Relaxed structures from a DFT study of the etch step (*Si)2(*SiBr)SiBr + Br(g) → (*Si)2SiBr2 + *SiBr• (Br• breaking the Si-Si dimer bond) on Si(100)-(2×1), with one Br on each dimer atom

They can include metastable forms and reference structures, such as a clean host or a free molecule. Learned potentials proposed many of the starting structures, and made any amorphous part.

A slab (Br9H16Si56), relaxed in r2SCAN+rVV10 with the first 32 atoms held:
81
Lattice="10.8715 0 0 0 10.8715 0 0 0 27.5" pbc="T T F"
H 0.806 0.806 6.004
H 6.24 0.804 6
H 1.912 1.912 6.004
H 7.349 1.914 6
H 3.524 3.524 6.004
H 8.958 3.522 6
H 4.63 4.63 6.004
H 10.067 4.632 6
H 0.804 6.24 6
H 6.242 6.242 6.004
H 1.914 7.349 6
H 7.348 7.348 6.004
H 3.522 8.958 6
H 8.959 8.959 6.004
H 4.632 10.067 6
H 10.066 10.066 6.004
Si 0 0 6.927
Si 5.436 0 6.927
Si 2.718 2.718 6.927
Si 8.154 2.718 6.927
Si 0 5.436 6.927
Si 5.436 5.436 6.927
Si 2.718 8.154 6.927
Si 8.154 8.154 6.927
Si 4.077 1.359 8.286
Si 9.513 1.359 8.286
Si 1.359 4.077 8.286
Si 6.795 4.077 8.286
Si 4.077 6.795 8.286
Si 9.513 6.795 8.286
Si 1.359 9.513 8.286
Si 6.795 9.513 8.286
Si 8.139 0.018 9.639
Si 10.855 2.735 9.635
Si 8.18 5.411 9.637
Si 2.701 5.452 9.635
Si 0.025 8.127 9.637
Si 5.418 8.168 9.639
Si 5.453 2.692 9.654
Si 2.743 10.854 9.654
Si 6.806 6.792 10.924
Si 9.516 9.501 10.924
Si 1.354 1.381 10.953
Si 4.054 4.081 10.954
Si 6.813 1.365 11.076
Si 9.532 4.077 11.064
Si 1.359 6.776 11.064
Si 4.07 9.494 11.076
Si 5.454 5.43 12.247
Si 8.177 8.13 12.249
Si 0.006 10.854 12.246
Si 2.691 2.745 12.296
Si 5.444 10.862 12.43
Si 8.194 2.721 12.47
Si 0.011 5.425 12.467
Si 2.715 8.113 12.47
Si 9.602 1.286 13.728
Si 4.022 1.414 13.694
Si 6.769 4.139 13.712
Si 4.15 6.705 13.729
Si 6.861 9.446 13.687
Si 1.297 9.538 13.712
Si 9.468 6.839 13.799
Si 1.308 4.128 14.084
Si 2.281 0.42 14.91
Si 5.016 3.154 14.91
Si 5.929 7.673 14.912
Si 8.634 10.378 14.912
Si 0.553 2.066 15.009
Si 3.37 4.882 15.009
Si 7.608 5.957 14.956
Si 10.35 8.7 14.956
Br 0.123 5.315 15.787
Br 5.557 2.536 16.966
Br 5.457 8.26 16.995
Br 2.9 10.751 16.967
Br 8.047 10.85 16.995
Br 7.882 5.475 17.113
Br 10.832 8.426 17.112
Br 0.053 2.194 17.174
Br 3.243 5.382 17.174

A slab (Br9H16Si56, net moment 1 μB), relaxed in r2SCAN+rVV10 with the first 32 atoms held:
81
Lattice="10.8715 0 0 0 10.8715 0 0 0 27.5" pbc="T T F"
H 0.806 0.806 6.004
H 6.24 0.804 6
H 1.912 1.912 6.004
H 7.349 1.914 6
H 3.524 3.524 6.004
H 8.958 3.522 6
H 4.63 4.63 6.004
H 10.067 4.632 6
H 0.804 6.24 6
H 6.242 6.242 6.004
H 1.914 7.349 6
H 7.348 7.348 6.004
H 3.522 8.958 6
H 8.959 8.959 6.004
H 4.632 10.067 6
H 10.066 10.066 6.004
Si 0 0 6.927
Si 5.436 0 6.927
Si 2.718 2.718 6.927
Si 8.154 2.718 6.927
Si 0 5.436 6.927
Si 5.436 5.436 6.927
Si 2.718 8.154 6.927
Si 8.154 8.154 6.927
Si 4.077 1.359 8.286
Si 9.513 1.359 8.286
Si 1.359 4.077 8.286
Si 6.795 4.077 8.286
Si 4.077 6.795 8.286
Si 9.513 6.795 8.286
Si 1.359 9.513 8.286
Si 6.795 9.513 8.286
Si 8.132 0.022 9.642
Si 5.458 2.695 9.642
Si 10.85 2.74 9.642
Si 8.174 5.414 9.644
Si 2.697 5.457 9.642
Si 0.022 8.132 9.642
Si 5.414 8.176 9.643
Si 2.74 10.85 9.644
Si 1.357 1.36 10.923
Si 4.076 4.075 10.92
Si 6.791 6.794 10.923
Si 9.512 9.512 10.919
Si 6.795 1.358 11.078
Si 9.513 4.075 11.077
Si 1.361 6.794 11.075
Si 4.078 9.513 11.079
Si 10.87 -0.001 12.241
Si 2.721 2.717 12.246
Si 5.433 5.429 12.245
Si 8.153 8.153 12.24
Si 5.437 0.001 12.477
Si 8.156 2.715 12.475
Si 0.001 5.438 12.473
Si 2.716 8.155 12.475
Si 9.578 1.289 13.725
Si 4.013 1.425 13.73
Si 1.417 4.008 13.724
Si 6.735 4.142 13.725
Si 4.146 6.734 13.724
Si 9.45 6.864 13.719
Si 6.862 9.446 13.722
Si 1.292 9.581 13.721
Si 2.219 0.498 14.941
Si 0.507 2.204 14.94
Si 4.944 3.221 14.941
Si 3.23 4.926 14.926
Si 7.66 5.939 14.93
Si 5.95 7.643 14.932
Si 10.37 8.656 14.935
Si 8.659 10.361 14.936
Br 5.449 2.717 17.04
Br 10.845 2.696 17.036
Br 2.593 5.324 17.048
Br 8.182 5.426 17.023
Br 0.049 8.139 17.015
Br 5.393 8.098 17.024
Br 2.74 10.829 17.026
Br 8.125 10.858 17.032
Br 2.769 7.217 19.337

A slab (Br9H16Si56, net moment 1 μB), relaxed in r2SCAN+rVV10 with the first 32 atoms held:
81
Lattice="10.8715 0 0 0 10.8715 0 0 0 27.5" pbc="T T F"
H 0.806 0.806 6.004
H 6.24 0.804 6
H 1.912 1.912 6.004
H 7.35 1.914 6
H 3.524 3.524 6.004
H 8.958 3.522 6
H 4.63 4.63 6.004
H 10.067 4.632 6
H 0.804 6.24 6
H 6.242 6.242 6.004
H 7.348 7.348 6.004
H 1.914 7.35 6
H 3.522 8.958 6
H 8.959 8.959 6.004
H 4.632 10.067 6
H 10.066 10.066 6.004
Si 0 0 6.927
Si 5.436 0 6.927
Si 2.718 2.718 6.927
Si 8.154 2.718 6.927
Si 0 5.436 6.927
Si 5.436 5.436 6.927
Si 2.718 8.154 6.927
Si 8.154 8.154 6.927
Si 4.077 1.359 8.286
Si 9.513 1.359 8.286
Si 1.359 4.077 8.286
Si 6.795 4.077 8.286
Si 4.077 6.795 8.286
Si 9.513 6.795 8.286
Si 1.359 9.513 8.286
Si 6.795 9.513 8.286
Si 8.136 0.018 9.646
Si 5.457 2.692 9.638
Si 10.855 2.74 9.64
Si 8.182 5.416 9.635
Si 2.692 5.462 9.645
Si 5.411 8.182 9.638
Si 2.732 10.847 9.646
Si 0.022 8.131 9.653
Si 1.348 1.353 10.929
Si 4.074 4.072 10.91
Si 6.814 6.816 10.899
Si 9.515 9.513 10.939
Si 6.792 1.356 11.073
Si 9.534 4.096 11.069
Si 1.361 6.796 11.096
Si 4.051 9.49 11.081
Si 2.708 2.721 12.235
Si 5.462 5.441 12.184
Si 8.155 8.154 12.264
Si 0 10.866 12.273
Si 8.182 2.722 12.435
Si 0.003 5.448 12.507
Si 2.714 8.13 12.525
Si 5.413 10.859 12.451
Si 6.79 4.197 13.637
Si 9.551 1.3 13.729
Si 3.984 1.412 13.696
Si 1.412 3.972 13.735
Si 4.195 6.659 13.71
Si 6.813 9.439 13.714
Si 9.47 6.901 13.776
Si 1.281 9.575 13.784
Si 5.111 3.127 14.82
Si 7.671 5.96 14.94
Si 5.933 7.625 14.942
Si 8.564 10.4 14.922
Si 2.212 0.517 14.966
Si 0.469 2.193 14.957
Si 10.298 8.756 15.004
Si 2.995 5.09 15.063
Br 1.733 6.8 15.888
Br 6.115 2.446 16.659
Br 2.83 0.055 17.049
Br 10.686 2.659 17.028
Br 8.212 5.495 17.042
Br 5.298 8.004 17.037
Br 7.954 10.704 17.04
Br 3.203 4.156 17.123
Br 10.551 8.637 17.234

A slab (Br9H16Si56), relaxed in r2SCAN+rVV10 with the first 32 atoms held:
81
Lattice="10.8715 0 0 0 10.8715 0 0 0 27.5" pbc="T T F"
H 0.806 0.806 6.004
H 6.24 0.804 6
H 1.912 1.912 6.004
H 7.349 1.914 6
H 3.524 3.524 6.004
H 8.958 3.522 6
H 4.63 4.63 6.004
H 10.067 4.632 6
H 0.804 6.24 6
H 6.242 6.242 6.004
H 1.914 7.349 6
H 7.348 7.348 6.004
H 3.522 8.958 6
H 8.959 8.959 6.004
H 4.632 10.067 6
H 10.066 10.066 6.004
Si 0 0 6.927
Si 5.436 0 6.927
Si 2.718 2.718 6.927
Si 8.154 2.718 6.927
Si 0 5.436 6.927
Si 5.436 5.436 6.927
Si 2.718 8.154 6.927
Si 8.154 8.154 6.927
Si 4.077 1.359 8.286
Si 9.513 1.359 8.286
Si 1.359 4.077 8.286
Si 6.795 4.077 8.286
Si 4.077 6.795 8.286
Si 9.513 6.795 8.286
Si 1.359 9.513 8.286
Si 6.795 9.513 8.286
Si 8.141 0.011 9.647
Si 5.466 2.686 9.632
Si 10.86 2.725 9.633
Si 8.165 5.429 9.633
Si 2.687 5.468 9.632
Si 0.013 8.143 9.647
Si 5.417 8.164 9.636
Si 2.737 10.862 9.636
Si 1.354 1.348 10.941
Si 4.077 4.077 10.879
Si 6.8 6.806 10.941
Si 9.513 4.077 11.028
Si 4.077 9.513 11.048
Si 9.513 9.513 10.962
Si 6.795 1.345 11.072
Si 1.359 6.809 11.072
Si 2.718 2.745 12.195
Si 5.436 5.409 12.195
Si 8.132 8.168 12.284
Si 0.022 10.857 12.284
Si 8.186 2.703 12.419
Si 10.839 5.45 12.419
Si 2.708 8.186 12.455
Si 5.446 10.839 12.455
Si 3.921 1.348 13.623
Si 1.374 4.006 13.64
Si 6.779 4.147 13.64
Si 4.232 6.805 13.623
Si 9.602 1.323 13.724
Si 9.422 6.831 13.725
Si 1.276 9.538 13.805
Si 6.877 9.487 13.806
Si 5.345 2.718 14.794
Si 2.808 5.435 14.795
Si 2.169 0.507 14.938
Si 0.524 2.251 14.918
Si 7.629 5.902 14.918
Si 5.984 7.646 14.938
Si 10.291 8.611 14.96
Si 8.734 10.414 14.96
Br 4.077 4.076 16.272
Br 6.171 1.52 16.432
Br 1.983 6.633 16.433
Br 0.216 3.046 16.986
Br 7.938 5.108 16.986
Br 2.685 0.012 17.054
Br 8.87 0.139 17.13
Br 10.157 8.015 17.129
Br 5.467 8.142 17.054
